Relaxed crystal structures

SrAl2As2 (R-3m), relaxed in r2SCAN+rVV10:
{"group": "R-3m", "cell": {"a": 4.035, "c": 26.13}, "sites": [["Sr", "3a", 0, 0, 0], ["Al", "6c", 0, 0, 0.4511], ["As", "6c", 0, 0, 0.2538]]}

MgAl2As2 (R-3m), relaxed in r2SCAN+rVV10:
{"group": "R-3m", "cell": {"a": 3.86, "c": 24.697}, "sites": [["Mg", "3a", 0, 0, 0], ["Al", "6c", 0, 0, 0.448], ["As", "6c", 0, 0, 0.2638]]}

RaZn2As2 (I4/mmm), relaxed in r2SCAN+rVV10:
{"group": "I4/mmm", "cell": {"a": 4.136, "c": 13.763}, "sites": [["Ra", "2a", 0, 0, 0], ["Zn", "4d", 0, 0.5, 0.25], ["As", "4e", 0, 0, 0.3592]]}

RaCd2As2 (I4/mmm), relaxed in r2SCAN+rVV10:
{"group": "I4/mmm", "cell": {"a": 4.37, "c": 14.139}, "sites": [["Ra", "2a", 0, 0, 0], ["Cd", "4d", 0, 0.5, 0.25], ["As", "4e", 0, 0, 0.3709]]}

RaCd2As2 (I4/mmm), relaxed in r2SCAN:
{"group": "I4/mmm", "cell": {"a": 4.398, "c": 14.258}, "sites": [["Ra", "2a", 0, 0, 0], ["Cd", "4d", 0, 0.5, 0.25], ["As", "4e", 0, 0, 0.3698]]}
